Relaxed point defects in SrBaLi2Sb2 (P-3m1)

Each is one defect in a periodic cell, named by the atoms that it adds and removes. Nearby atoms may have rearranged, and its site needn't be the most stable one. Unless it was free, the lattice is the bulk crystal's, which may come from another functional.

Sb in place of one Li atom (Ba8Li15Sb17Sr8, charge +2), loosely relaxed in r2SCAN:
48
Lattice="-4.8665 -8.4289 0 -9.7329 0 0 0 0 -17.5736" pbc="T T T"
Li -9.711 -2.802 -15.864
Li -7.278 -7.014 -15.793
Li -12.158 -7.011 -15.712
Li -4.85 -2.814 -15.708
Sb -9.732 -5.623 -15.563
Sb -4.865 -5.617 -15.567
Sb -2.436 -1.401 -15.562
Sb -7.294 -1.401 -15.509
Ba -9.722 -8.417 -13.351
Ba -12.08 -4.163 -13.319
Ba -7.386 -4.21 -13.296
Ba -9.775 -0.079 -13.302
Sb -4.894 -5.616 -11.269
Sb -7.464 -7.151 -10.875
Sb -4.804 -2.687 -10.865
Sb -12.089 -7.023 -10.842
Sb -9.714 -2.81 -10.801
Li -7.375 -1.441 -10.661
Li -9.75 -5.552 -10.551
Li -2.372 -1.456 -10.57
Sr -4.874 -8.383 -8.717
Sr -7.256 -4.234 -8.714
Sr -2.489 -4.233 -8.704
Sr -4.89 -0.019 -8.592
Li -9.724 -2.807 -6.973
Sb -9.735 -5.62 -6.784
Sb -7.308 -1.408 -6.761
Sb -2.438 -1.406 -6.767
Li -12.158 -7.018 -6.693
Li -7.283 -7.018 -6.691
Li -4.856 -2.81 -6.663
Sb -4.871 -5.621 -6.636
Ba -12.114 -4.191 -4.36
Ba -7.338 -4.196 -4.355
Ba -9.731 -0.041 -4.355
Ba -9.722 -8.419 -4.334
Sb -12.155 -7.018 -2.096
Sb -7.294 -7.022 -2.069
Sb -4.856 -2.807 -2.102
Li -4.872 -5.622 -1.987
Sb -9.725 -2.806 -2.006
Li -9.736 -5.62 -1.876
Li -7.31 -1.409 -1.926
Li -2.438 -1.405 -1.891
Sr -2.456 -4.227 -0.053
Sr -14.58 -8.398 -0.046
Sr -7.262 -4.214 -0.045
Sr -4.879 -0.009 -0.036

Sb in place of one Li atom (Ba8Li15Sb17Sr8, charge -2), loosely relaxed in r2SCAN:
48
Lattice="-4.8665 -8.4289 0 -9.7329 0 0 0 0 -17.5736" pbc="T T T"
Li -12.175 -7.022 -15.661
Li -4.867 -2.803 -15.656
Li -7.303 -7.022 -15.615
Sb -9.764 -5.611 -15.565
Sb -4.89 -5.62 -15.649
Sb -7.331 -1.402 -15.591
Sb -2.438 -1.411 -15.573
Li -9.741 -2.793 -15.508
Ba -7.324 -4.198 -13.186
Ba -4.906 -0.014 -13.227
Ba -2.57 -4.297 -13.061
Ba -4.855 -8.267 -13.04
Sb -7.513 -7.393 -10.912
Sb -11.846 -7.14 -10.864
Sb -5.368 -5.423 -10.942
Sb -4.618 -2.501 -10.896
Li -9.638 -5.64 -10.695
Sb -9.604 -2.842 -10.733
Li -7.203 -1.444 -10.663
Li -2.222 -1.531 -10.607
Sr -4.805 -8.114 -8.941
Sr -2.645 -4.403 -8.918
Sr -7.201 -4.269 -8.744
Sr -4.844 -0.006 -8.721
Li -9.758 -2.768 -7.301
Li -12.13 -7.027 -6.758
Li -7.291 -7.04 -6.76
Li -4.836 -2.784 -6.786
Sb -9.733 -5.604 -6.698
Sb -7.31 -1.397 -6.703
Sb -2.417 -1.412 -6.691
Sb -4.866 -5.617 -6.516
Ba -12.114 -4.176 -4.411
Ba -7.357 -4.176 -4.399
Ba -9.737 -0.07 -4.41
Ba -4.87 -0.01 -4.395
Sb -12.158 -7.02 -2.09
Sb -7.311 -7.021 -2.092
Sb -9.733 -2.806 -2.073
Sb -4.869 -2.797 -2.08
Li -9.756 -5.627 -1.934
Li -4.885 -5.621 -1.936
Li -7.314 -1.4 -1.882
Li -2.461 -1.404 -1.911
Sr -9.738 -8.421 -0.005
Sr -7.336 -4.212 -0.004
Sr -2.433 -4.206 -0.006
Sr -0.025 -0.014 -0.005

Sb in place of one Li atom (Ba8Li15Sb17Sr8, charge +1, atomic moments summing to 0.4 μB), relaxed in r2SCAN:
48
Lattice="-4.8665 -8.4289 0 -9.7329 0 0 0 0 -17.5736" pbc="T T T"
Li -7.285 -7.016 -15.8
Li -9.723 -2.805 -15.822
Li -12.162 -7.016 -15.705
Li -4.857 -2.812 -15.698
Sb -9.736 -5.619 -15.588
Sb -4.868 -5.618 -15.596
Sb -2.44 -1.403 -15.588
Sb -7.311 -1.409 -15.526
Ba -9.725 -8.415 -13.343
Ba -12.122 -4.179 -13.301
Ba -7.344 -4.235 -13.277
Ba -0.046 -0.029 -13.282
Sb -4.882 -5.596 -11.129
Sb -7.496 -7.182 -10.878
Sb -12.061 -7.031 -10.865
Sb -4.785 -2.64 -10.885
Sb -9.701 -2.811 -10.795
Li -7.363 -1.435 -10.659
Li -9.743 -5.561 -10.575
Li -2.364 -1.453 -10.603
Sr -4.879 -8.335 -8.736
Sr -7.209 -4.264 -8.739
Sr -2.515 -4.246 -8.712
Sr -4.884 -0.018 -8.606
Li -9.718 -2.806 -7.048
Sb -9.735 -5.614 -6.771
Li -12.154 -7.023 -6.676
Li -7.289 -7.021 -6.703
Sb -7.313 -1.413 -6.74
Sb -2.431 -1.41 -6.738
Sb -4.87 -5.622 -6.595
Li -4.857 -2.806 -6.647
Ba -12.11 -4.189 -4.374
Ba -7.342 -4.201 -4.379
Ba -9.737 -0.044 -4.379
Ba -9.716 -8.417 -4.349
Sb -12.155 -7.025 -2.106
Sb -7.296 -7.023 -2.057
Sb -4.861 -2.804 -2.112
Li -4.875 -5.623 -2.015
Sb -9.725 -2.807 -1.993
Li -7.309 -1.408 -1.937
Li -2.442 -1.405 -1.857
Li -9.739 -5.624 -1.845
Sr -14.576 -8.397 -0.044
Sr -7.258 -4.209 -0.044
Sr -2.47 -4.233 -0.05
Sr -4.889 -0.015 -0.042

Sb in place of one Li atom (Ba8Li15Sb17Sr8, charge -1, atomic moments summing to 0.4 μB), loosely relaxed in r2SCAN:
48
Lattice="-4.8665 -8.4289 0 -9.7329 0 0 0 0 -17.5736" pbc="T T T"
Li -12.17 -7.02 -15.683
Li -7.299 -7.018 -15.662
Li -4.867 -2.805 -15.701
Sb -9.752 -5.609 -15.556
Sb -4.883 -5.62 -15.628
Li -9.734 -2.8 -15.592
Sb -7.328 -1.41 -15.576
Sb -2.441 -1.407 -15.569
Ba -9.74 -8.424 -13.275
Ba -7.292 -4.237 -13.168
Ba -2.495 -4.235 -13.183
Ba -4.895 -8.354 -13.133
Sb -7.536 -7.308 -10.917
Sb -11.946 -7.077 -10.878
Sb -5.146 -5.544 -10.928
Sb -4.684 -2.525 -10.893
Sb -9.64 -2.827 -10.755
Li -9.697 -5.599 -10.677
Li -2.284 -1.486 -10.613
Li -7.276 -1.423 -10.627
Sr -4.854 -8.201 -8.833
Sr -7.166 -4.303 -8.776
Sr -2.599 -4.333 -8.811
Sr -9.725 -8.423 -8.683
Li -9.727 -2.794 -7.235
Li -12.138 -7.027 -6.708
Li -7.295 -7.032 -6.715
Sb -9.735 -5.606 -6.71
Li -4.849 -2.79 -6.737
Sb -7.308 -1.405 -6.73
Sb -2.419 -1.414 -6.716
Sb -4.867 -5.619 -6.521
Ba -12.116 -4.181 -4.409
Ba -7.352 -4.176 -4.406
Ba -9.731 -0.062 -4.408
Ba -4.873 -0.003 -4.393
Sb -12.16 -7.023 -2.085
Sb -7.309 -7.023 -2.085
Sb -4.868 -2.798 -2.073
Li -4.884 -5.62 -1.965
Sb -9.732 -2.805 -2.044
Li -9.753 -5.626 -1.921
Li -7.312 -1.403 -1.882
Li -2.457 -1.405 -1.894
Sr -9.738 -8.419 -0.015
Sr -7.32 -4.219 -0.016
Sr -2.438 -4.215 -0.016
Sr -0.017 0.001 -0.016

Sb in place of one Ba atom (Ba7Li16Sb17Sr8, charge -1), loosely relaxed in r2SCAN:
48
Lattice="-4.8665 -8.4289 0 -9.7329 0 0 0 0 -17.5736" pbc="T T T"
Sr -14.486 -8.416 -17.475
Sr -12.249 -4.362 -17.546
Sr -7.223 -4.153 -17.513
Sr -5.057 -0.11 -17.486
Li -7.413 -7.05 -15.701
Li -9.738 -2.797 -15.673
Sb -2.509 -1.516 -15.691
Sb -9.796 -5.648 -15.605
Sb -4.897 -5.643 -15.263
Sb -7.325 -1.449 -15.293
Li -4.877 -2.819 -15.107
Li -12.254 -7.095 -14.94
Sb -6.083 -7.7 -13.373
Ba -9.561 -8.361 -13.11
Ba -11.858 -4.05 -13.092
Ba -7.439 -4.228 -13.041
Li -8.578 -0.64 -12.478
Li -4.688 -5.783 -11.33
Sb -4.715 -2.887 -11.054
Sb -12.001 -7.006 -10.995
Sb -7.186 -7.014 -10.594
Sb -9.641 -2.855 -10.605
Li -2.3 -1.439 -10.519
Li -9.66 -5.638 -10.265
Sr -14.267 -8.406 -8.925
Sr -7.012 -4.064 -8.866
Sr -5.016 -0.225 -8.871
Sr -2.544 -4.336 -8.843
Li -9.695 -2.87 -7.317
Li -7.219 -7.091 -7.225
Sb -9.672 -5.703 -6.905
Sb -2.41 -1.459 -6.831
Li -12.079 -7.059 -6.655
Sb -4.811 -5.673 -6.607
Li -4.784 -2.851 -6.566
Sb -7.253 -1.454 -6.585
Ba -9.579 -8.41 -4.387
Ba -7.386 -4.344 -4.435
Ba -12.016 -4.201 -4.412
Ba -0.086 -0.111 -4.438
Sb -12.156 -7.068 -2.151
Li -4.878 -5.675 -2.197
Li -7.308 -1.457 -2.198
Sb -4.854 -2.863 -2.149
Sb -7.264 -7.052 -1.953
Sb -9.707 -2.843 -1.98
Li -9.709 -5.672 -1.645
Li -2.431 -1.434 -1.63

Sb in place of one Ba atom (Ba7Li16Sb17Sr8, charge -3), loosely relaxed in r2SCAN:
48
Lattice="-4.8665 -8.4289 0 -9.7329 0 0 0 0 -17.5736" pbc="T T T"
Sr -14.417 -8.292 -17.458
Sr -9.83 -8.174 -17.528
Sr -12.021 -4.437 -17.528
Sr -7.315 -4.245 -17.534
Sb -2.487 -1.434 -16.086
Li -4.843 -2.799 -15.99
Sb -7.151 -1.387 -15.591
Sb -4.795 -5.497 -15.513
Sb -9.571 -5.533 -15.44
Li -9.651 -2.567 -15.37
Li -7.013 -7.088 -15.265
Li -13.493 -7.798 -13.97
Sb -1.275 -0.833 -13.583
Ba -9.591 -8.427 -13.307
Ba -12.096 -4.103 -13.308
Ba -7.309 -4.118 -13.224
Li -4.914 -5.816 -11.238
Sb -12.133 -7.004 -11.052
Li -7.47 -1.323 -11.123
Sb -4.86 -2.8 -10.965
Li -2.337 -1.342 -11.022
Li -9.73 -5.601 -10.685
Sb -7.349 -6.949 -10.479
Sb -9.694 -2.862 -10.459
Sr -14.505 -8.35 -8.872
Sr -2.523 -4.244 -8.876
Sr -4.928 -0.051 -8.872
Sr -7.132 -4.124 -8.825
Li -7.32 -6.99 -7.226
Li -9.718 -2.83 -7.241
Li -4.804 -2.772 -6.751
Li -12.111 -6.989 -6.673
Sb -7.268 -1.369 -6.667
Sb -2.432 -1.392 -6.736
Sb -9.742 -5.616 -6.624
Sb -4.826 -5.598 -6.649
Ba -7.275 -4.188 -4.457
Ba -2.38 -4.108 -4.4
Ba -4.763 -0.007 -4.397
Ba -0.043 -0.029 -4.431
Sb -12.128 -7.001 -2.196
Li -9.676 -5.58 -2.184
Sb -7.238 -6.977 -2.126
Sb -9.658 -2.786 -2.108
Li -4.851 -5.563 -1.982
Sb -4.784 -2.771 -2.021
Li -7.244 -1.415 -1.875
Li -2.37 -1.37 -1.616

Sb in place of one Ba atom (Ba7Li16Sb17Sr8, charge -5), loosely relaxed in r2SCAN:
48
Lattice="-4.8665 -8.4289 0 -9.7329 0 0 0 0 -17.5736" pbc="T T T"
Sr -14.416 -8.302 -17.459
Sr -9.74 -8.165 -17.485
Sr -11.996 -4.37 -17.49
Sr -7.227 -4.219 -17.489
Sb -2.452 -1.424 -16.189
Li -4.725 -2.736 -15.78
Sb -7.064 -1.373 -15.634
Sb -4.725 -5.452 -15.485
Sb -9.495 -5.486 -15.409
Li -9.662 -2.425 -15.28
Li -6.793 -7.236 -15.114
Li -13.224 -7.731 -14.121
Ba -9.385 -8.349 -13.214
Ba -11.982 -3.987 -13.204
Sb -0.829 -0.739 -13.208
Ba -7.277 -4.044 -13.143
Li -5.08 -6.817 -11.91
Li -8.164 -1.015 -11.605
Sb -12.116 -6.941 -11.038
Sb -4.796 -2.689 -11.024
Li -2.238 -1.27 -10.917
Sb -7.413 -6.915 -10.352
Li -9.758 -5.593 -10.44
Sb -9.733 -2.921 -10.255
Sr -14.506 -8.321 -8.858
Sr -2.651 -4.228 -8.889
Sr -7.021 -4.034 -8.9
Sr -5.016 -0.114 -8.896
Li -7.377 -6.966 -7.284
Li -9.737 -2.871 -7.275
Li -12.135 -6.987 -6.661
Sb -2.447 -1.379 -6.703
Sb -9.789 -5.637 -6.613
Sb -4.862 -5.609 -6.628
Sb -7.303 -1.368 -6.64
Li -4.834 -2.769 -6.518
Ba -9.622 -8.412 -4.385
Ba -7.331 -4.209 -4.45
Ba -12.092 -4.104 -4.396
Ba -0.065 -0.043 -4.421
Sb -4.835 -2.802 -2.27
Sb -12.121 -6.995 -2.177
Sb -7.225 -6.971 -2.121
Li -9.662 -5.565 -2.134
Li -4.833 -5.569 -2.054
Sb -9.651 -2.776 -2.107
Li -7.228 -1.403 -1.888
Li -2.44 -1.409 -1.588

Sb in place of one Ba atom (Ba7Li16Sb17Sr8, charge -2, atomic moments summing to 0.4 μB), loosely relaxed in r2SCAN:
48
Lattice="-4.8665 -8.4289 0 -9.7329 0 0 0 0 -17.5736" pbc="T T T"
Sr -14.387 -8.271 -17.479
Sr -9.813 -8.189 -17.518
Sr -12.026 -4.407 -17.517
Sr -7.296 -4.229 -17.538
Sb -2.422 -1.385 -15.952
Li -4.825 -2.781 -15.945
Sb -7.166 -1.381 -15.572
Sb -4.792 -5.5 -15.51
Sb -9.578 -5.526 -15.44
Li -9.627 -2.591 -15.424
Li -7.037 -7.034 -15.329
Li -13.464 -7.77 -13.921
Sb -1.262 -0.763 -13.354
Ba -9.65 -8.414 -13.293
Ba -12.114 -4.144 -13.291
Ba -7.285 -4.137 -13.245
Li -4.901 -5.795 -11.249
Sb -12.143 -7.01 -11.063
Li -7.457 -1.334 -11.147
Sb -4.876 -2.815 -10.957
Li -2.418 -1.399 -10.915
Li -9.747 -5.617 -10.709
Sb -7.331 -6.982 -10.617
Sb -9.708 -2.852 -10.573
Sr -14.503 -8.357 -8.893
Sr -2.529 -4.268 -8.873
Sr -4.943 -0.051 -8.869
Sr -7.162 -4.152 -8.834
Li -7.298 -7.018 -7.16
Li -9.724 -2.813 -7.21
Li -4.816 -2.785 -6.776
Sb -2.437 -1.403 -6.783
Li -12.12 -7.002 -6.68
Sb -9.734 -5.619 -6.75
Sb -4.837 -5.611 -6.669
Sb -7.276 -1.381 -6.69
Ba -7.282 -4.188 -4.467
Ba -2.374 -4.106 -4.426
Ba -4.759 -0.012 -4.424
Ba -0.034 -0.034 -4.44
Sb -12.114 -6.992 -2.197
Sb -7.236 -6.98 -2.105
Li -9.674 -5.577 -2.114
Sb -9.664 -2.779 -2.087
Li -4.84 -5.559 -1.991
Sb -4.78 -2.764 -2.007
Li -7.24 -1.407 -1.892
Li -2.366 -1.365 -1.623

Sb in place of one Sr atom (Ba8Li16Sb17Sr7, charge +1), relaxed in r2SCAN:
48
Lattice="-4.8665 -8.4289 0 -9.7329 0 0 0 0 -17.5736" pbc="T T T"
Li -12.285 -7.058 -16.112
Li -7.152 -7.057 -16.121
Li -4.847 -2.812 -15.977
Sb -9.735 -5.654 -15.655
Li -9.71 -2.839 -15.693
Sb -4.868 -5.581 -15.599
Sb -7.35 -1.386 -15.596
Sb -2.355 -1.394 -15.645
Ba -9.707 -8.354 -13.247
Ba -4.866 -8.379 -13.249
Ba -12.139 -4.265 -13.245
Ba -7.299 -4.267 -13.231
Sb -4.855 -2.799 -10.953
Sb -12.148 -7.024 -10.885
Sb -7.289 -7.023 -10.885
Sb -9.722 -2.806 -10.938
Li -7.307 -1.409 -10.821
Li -2.435 -1.411 -10.801
Li -9.736 -5.616 -10.737
Li -4.868 -5.618 -10.732
Sr -7.312 -4.188 -8.795
Sr -2.42 -4.191 -8.795
Sr -9.73 -0.032 -8.795
Sr -4.866 -0.017 -8.79
Li -12.158 -7.025 -6.845
Li -7.298 -7.025 -6.848
Li -9.728 -2.805 -6.762
Li -4.861 -2.802 -6.81
Sb -9.745 -5.615 -6.654
Sb -4.879 -5.62 -6.719
Sb -7.313 -1.411 -6.66
Sb -2.441 -1.412 -6.662
Ba -7.26 -4.252 -4.35
Ba -2.509 -4.248 -4.357
Ba -4.872 -0.005 -4.356
Ba -4.884 -8.374 -4.341
Sb -7.302 -7.044 -1.955
Sb -4.872 -2.844 -1.97
Sb -9.748 -2.75 -1.976
Sb -12.171 -7.051 -1.944
Li -7.321 -1.378 -1.82
Li -2.454 -1.381 -1.763
Li -9.746 -5.646 -1.5
Li -4.878 -5.828 -1.385
Sr -7.306 -4.17 0.002
Sr -2.431 -4.194 -0.005
Sb -9.726 -0.35 -0.017
Sr -4.872 -0.031 -0.017

Sb in place of one Sr atom (Ba8Li16Sb17Sr7, charge -1), loosely relaxed in r2SCAN:
48
Lattice="-4.8665 -8.4289 0 -9.7329 0 0 0 0 -17.5736" pbc="T T T"
Sr -2.45 -3.969 -17.503
Sr -4.76 -0.175 -17.46
Sr -7.187 -4.078 -17.424
Li -12.447 -7.179 -16.485
Li -6.869 -7.332 -16.177
Li -9.802 -2.34 -15.909
Sb -9.705 -5.555 -15.737
Sb -4.833 -5.551 -15.575
Sb -7.237 -1.39 -15.427
Li -4.858 -2.801 -15.217
Sb -2.546 -1.426 -15.015
Ba -7.407 -4.298 -13.255
Ba -4.816 -8.324 -13.248
Ba -9.825 -8.22 -13.23
Ba -12.099 -4.365 -13.238
Li -2.475 -1.416 -11.303
Sb -9.734 -2.819 -10.901
Sb -4.889 -2.828 -10.909
Li -7.319 -1.417 -10.856
Sb -7.305 -7.026 -10.815
Sb -12.171 -7.026 -10.678
Li -4.893 -5.626 -10.648
Li -9.749 -5.626 -10.493
Sr -7.29 -4.154 -8.786
Sr -2.447 -4.057 -8.803
Sr -4.784 -0.122 -8.814
Sr -0.08 -0.108 -8.801
Li -12.153 -7.024 -7.19
Li -7.292 -7.022 -6.876
Sb -9.735 -5.615 -6.751
Sb -4.877 -5.635 -6.739
Li -4.848 -2.811 -6.687
Sb -7.296 -1.419 -6.663
Li -9.723 -2.812 -6.636
Sb -2.435 -1.402 -6.535
Ba -9.812 -8.336 -4.368
Ba -12.229 -4.4 -4.376
Ba -7.243 -4.299 -4.361
Ba -14.478 -8.33 -4.308
Li -2.545 -1.493 -2.322
Sb -9.771 -2.935 -2.204
Sb -4.92 -2.838 -2.063
Sb -7.273 -7.131 -1.974
Sb -11.922 -6.898 -1.971
Li -7.396 -1.236 -1.746
Li -4.751 -5.926 -1.317
Li -9.676 -5.635 -1.197
Sb -0.291 -0.449 -0.742

Sb in place of one Sr atom (Ba8Li16Sb17Sr7, charge -3), relaxed in r2SCAN:
48
Lattice="-4.8665 -8.4289 0 -9.7329 0 0 0 0 -17.5736" pbc="T T T"
Sr -7.482 -4.013 -17.566
Sr -9.684 -8.319 -17.481
Sr -11.992 -4.167 -17.502
Sb -0.756 -1.296 -17.482
Li -13.273 -7.848 -16.861
Li -6.829 -7.232 -16.166
Sb -4.795 -5.529 -15.654
Li -4.77 -2.797 -15.725
Sb -9.572 -5.554 -15.445
Li -9.597 -2.726 -15.392
Sb -7.07 -1.44 -15.282
Sb -2.43 -1.414 -14.984
Ba -14.438 -8.272 -13.289
Ba -9.742 -8.258 -13.223
Ba -12.173 -4.4 -13.232
Ba -7.143 -4.264 -13.249
Li -2.386 -1.387 -11.198
Sb -9.654 -2.791 -10.959
Sb -7.214 -6.997 -10.822
Li -9.673 -5.596 -10.778
Li -7.236 -1.389 -10.806
Sb -12.105 -6.989 -10.709
Sb -4.783 -2.789 -10.744
Li -4.822 -5.591 -10.344
Sr -9.606 -8.396 -8.804
Sr -11.985 -4.046 -8.777
Sr -9.782 -0.132 -8.769
Sr -7.393 -4.146 -8.747
Li -12.131 -6.983 -7.095
Li -4.834 -2.769 -7.064
Sb -4.851 -5.594 -6.87
Li -7.283 -6.971 -6.713
Sb -9.735 -5.586 -6.695
Sb -7.292 -1.359 -6.748
Sb -2.436 -1.368 -6.623
Li -9.702 -2.78 -6.183
Ba -4.819 -8.218 -4.304
Ba -2.637 -4.248 -4.339
Ba -7.052 -4.144 -4.348
Ba -4.917 -0.006 -4.338
Sb -9.734 -2.819 -2.688
Sb -7.442 -6.878 -2.288
Li -9.783 -5.545 -2.24
Sb -12.136 -6.957 -1.971
Li -2.43 -1.298 -1.986
Sb -4.897 -2.72 -1.903
Li -7.516 -1.253 -1.772
Li -4.964 -6.027 -1.148

Sb in place of one Sr atom (Ba8Li16Sb17Sr7, charge -2, atomic moments summing to 0.4 μB), loosely relaxed in r2SCAN:
48
Lattice="-4.8665 -8.4289 0 -9.7329 0 0 0 0 -17.5736" pbc="T T T"
Sr -7.433 -4.071 -17.561
Sr -9.715 -8.318 -17.478
Sr -11.997 -4.14 -17.508
Sb -0.799 -1.134 -17.519
Li -13.264 -7.743 -16.877
Li -6.887 -7.137 -16.145
Li -4.799 -2.785 -15.797
Sb -4.791 -5.502 -15.645
Sb -9.592 -5.533 -15.458
Li -9.627 -2.729 -15.366
Sb -7.145 -1.423 -15.382
Sb -2.46 -1.366 -15.058
Ba -14.459 -8.245 -13.293
Ba -9.798 -8.274 -13.229
Ba -12.192 -4.366 -13.229
Ba -7.137 -4.248 -13.244
Li -2.398 -1.372 -11.165
Sb -9.666 -2.781 -10.979
Sb -7.23 -6.991 -10.835
Li -9.683 -5.593 -10.816
Sb -4.793 -2.781 -10.772
Li -7.249 -1.383 -10.753
Sb -12.109 -6.987 -10.71
Li -4.825 -5.59 -10.332
Sr -9.603 -8.403 -8.803
Sr -7.397 -4.155 -8.753
Sr -11.98 -4.054 -8.776
Sr -9.78 -0.136 -8.769
Li -12.124 -6.997 -7.115
Li -4.828 -2.784 -7.049
Sb -4.842 -5.609 -6.87
Li -7.262 -6.993 -6.774
Sb -9.71 -5.608 -6.658
Sb -7.279 -1.379 -6.731
Sb -2.425 -1.385 -6.596
Li -9.684 -2.798 -6.203
Ba -2.595 -4.287 -4.357
Ba -4.789 -8.257 -4.305
Ba -7.047 -4.2 -4.347
Ba -4.921 -0.014 -4.35
Sb -9.687 -2.865 -2.631
Li -9.755 -5.592 -2.151
Sb -7.36 -6.968 -2.109
Li -2.453 -1.41 -2.068
Sb -12.123 -6.961 -1.972
Sb -4.881 -2.756 -1.901
Li -7.5 -1.263 -1.702
Li -4.901 -5.927 -1.164

Sb in place of one Sr atom (Ba8Li16Sb17Sr7, charge -4, atomic moments summing to 0.3 μB), loosely relaxed in r2SCAN:
48
Lattice="-4.8665 -8.4289 0 -9.7329 0 0 0 0 -17.5736" pbc="T T T"
Sr -7.483 -3.973 -17.561
Sb -10.375 -1.231 -17.552
Sr -9.669 -8.31 -17.485
Sr -11.977 -4.11 -17.508
Li -13.227 -7.813 -16.857
Li -6.782 -7.288 -16.146
Sb -4.793 -5.513 -15.649
Li -4.76 -2.782 -15.648
Sb -9.561 -5.542 -15.457
Li -9.625 -2.697 -15.411
Sb -7.076 -1.429 -15.256
Sb -2.438 -1.446 -14.907
Ba -14.446 -8.28 -13.314
Ba -7.135 -4.268 -13.262
Ba -9.743 -8.248 -13.227
Ba -12.176 -4.406 -13.244
Li -2.408 -1.405 -11.281
Sb -9.666 -2.8 -10.945
Sb -7.221 -7.007 -10.827
Li -9.684 -5.605 -10.773
Li -7.246 -1.398 -10.814
Sb -12.116 -7.006 -10.706
Sb -4.799 -2.802 -10.711
Li -4.828 -5.607 -10.338
Sr -9.609 -8.412 -8.808
Sr -12.003 -4.059 -8.772
Sr -9.797 -0.142 -8.765
Sr -7.393 -4.163 -8.741
Li -12.14 -6.992 -7.096
Li -4.844 -2.779 -7.035
Sb -4.861 -5.609 -6.878
Li -7.29 -6.975 -6.669
Sb -9.741 -5.607 -6.74
Sb -7.304 -1.366 -6.749
Sb -2.438 -1.374 -6.627
Li -9.704 -2.802 -6.17
Ba -4.814 -8.21 -4.282
Ba -2.639 -4.254 -4.337
Ba -7.049 -4.13 -4.349
Ba -4.941 -0.007 -4.327
Sb -9.75 -2.838 -2.734
Sb -7.437 -6.88 -2.304
Li -9.772 -5.54 -2.267
Sb -12.115 -6.938 -1.972
Li -2.406 -1.297 -1.992
Sb -4.899 -2.704 -1.893
Li -7.57 -1.232 -1.769
Li -4.956 -6.025 -1.149

Li in place of one Sb atom (Ba8Li17Sb15Sr8, charge +2), loosely relaxed in r2SCAN:
48
Lattice="-4.8665 -8.4289 0 -9.7329 0 0 0 0 -17.5736" pbc="T T T"
Li -11.974 -7.154 -15.933
Li -4.811 -5.603 -15.947
Li -4.887 -2.593 -15.927
Li -7.442 -7.102 -15.804
Sb -7.339 -1.425 -15.475
Sb -9.745 -5.582 -15.449
Sb -2.406 -1.431 -15.448
Li -9.708 -2.802 -15.26
Ba -4.874 -0.004 -13.131
Ba -14.567 -8.408 -13.043
Ba -12.157 -4.216 -13.025
Ba -7.26 -4.206 -13.047
Sb -9.727 -2.807 -10.911
Sb -12.164 -7.02 -10.771
Sb -7.293 -7.021 -10.783
Sb -4.86 -2.812 -10.771
Li -9.736 -5.654 -10.693
Li -7.283 -1.395 -10.652
Li -2.468 -1.388 -10.698
Li -4.875 -5.623 -10.351
Sr -9.723 -8.425 -8.774
Sr -12.086 -4.166 -8.745
Sr -7.383 -4.179 -8.745
Sr -9.746 -0.09 -8.745
Li -12.165 -7.02 -7.027
Li -7.291 -7.019 -6.991
Li -4.862 -2.811 -7.022
Sb -4.875 -5.622 -6.83
Sb -9.743 -5.627 -6.655
Sb -7.301 -1.401 -6.68
Sb -2.447 -1.406 -6.651
Li -9.726 -2.806 -6.56
Ba -4.862 -8.308 -4.469
Ba -7.199 -4.267 -4.473
Ba -4.894 -0.011 -4.463
Ba -2.57 -4.293 -4.447
Sb -9.731 -2.809 -2.324
Li -9.755 -5.656 -2.196
Li -2.479 -1.398 -2.2
Li -7.286 -1.393 -2.149
Sb -7.282 -7.012 -1.985
Sb -12.213 -7.002 -1.871
Sb -4.871 -2.855 -1.883
Li -4.9 -5.631 -1.814
Sr -9.694 -8.41 -0.11
Sr -11.896 -4.058 -0.118
Sr -7.55 -4.087 -0.106
Sr -9.748 -0.286 -0.109

Li in place of one Sb atom (Ba8Li17Sb15Sr8, charge -2), loosely relaxed in r2SCAN:
48
Lattice="-4.8665 -8.4289 0 -9.7329 0 0 0 0 -17.5736" pbc="T T T"
Sr -2.608 -4.329 -17.539
Li -7.428 -7.089 -16.45
Li -9.756 -2.825 -15.868
Sb -9.715 -5.644 -15.69
Sb -2.465 -1.381 -15.689
Sb -7.34 -1.431 -15.396
Li -12.099 -7.113 -15.266
Li -4.938 -2.726 -15.256
Li -4.831 -5.616 -15.166
Ba -9.615 -8.354 -13.154
Ba -7.468 -4.272 -13.186
Ba -12.071 -4.142 -13.216
Ba -0.13 -0.101 -13.217
Li -4.838 -5.601 -11.416
Sb -12.117 -7.026 -10.898
Sb -4.845 -2.763 -10.911
Li -7.301 -1.399 -10.88
Sb -7.26 -6.999 -10.748
Sb -9.692 -2.787 -10.63
Li -2.415 -1.393 -10.455
Li -9.721 -5.606 -10.426
Sr -14.465 -8.293 -8.822
Sr -2.58 -4.298 -8.823
Sr -7.109 -4.169 -8.822
Sr -4.952 -0.053 -8.772
Li -9.718 -2.806 -7.247
Li -7.295 -7.026 -7.089
Sb -9.733 -5.623 -6.807
Sb -2.44 -1.403 -6.8
Li -12.131 -7.024 -6.622
Sb -4.867 -5.62 -6.602
Li -4.848 -2.791 -6.622
Sb -7.312 -1.413 -6.593
Ba -9.61 -8.362 -4.394
Ba -7.381 -4.312 -4.409
Ba -12.062 -4.16 -4.4
Ba -0.119 -0.025 -4.408
Li -7.321 -1.421 -2.423
Sb -12.162 -7.02 -2.252
Sb -4.856 -2.812 -2.24
Li -4.901 -5.633 -1.955
Sb -9.721 -2.806 -2.008
Sb -7.286 -7.014 -1.939
Li -9.721 -5.621 -1.629
Li -2.438 -1.393 -1.61
Sr -14.392 -8.408 -0.027
Sr -7.182 -4.047 -0.024
Sr -5.135 -0.146 -0.038
